Relaxed crystal structures

VSb2 (I4/mcm), relaxed in r2SCAN:
{"group": "I4/mcm", "cell": {"a": 6.61, "c": 5.648}, "sites": [["Sb", "8h", 0.1557, 0.6557, 0], ["V", "4a", 0, 0, 0.25]]}

MnSb2 (I4/mcm), relaxed in r2SCAN:
{"group": "I4/mcm", "cell": {"a": 6.564, "c": 6.227}, "sites": [["Sb", "8h", 0.1586, 0.6586, 0], ["Mn", "4a", 0, 0, 0.25]]}
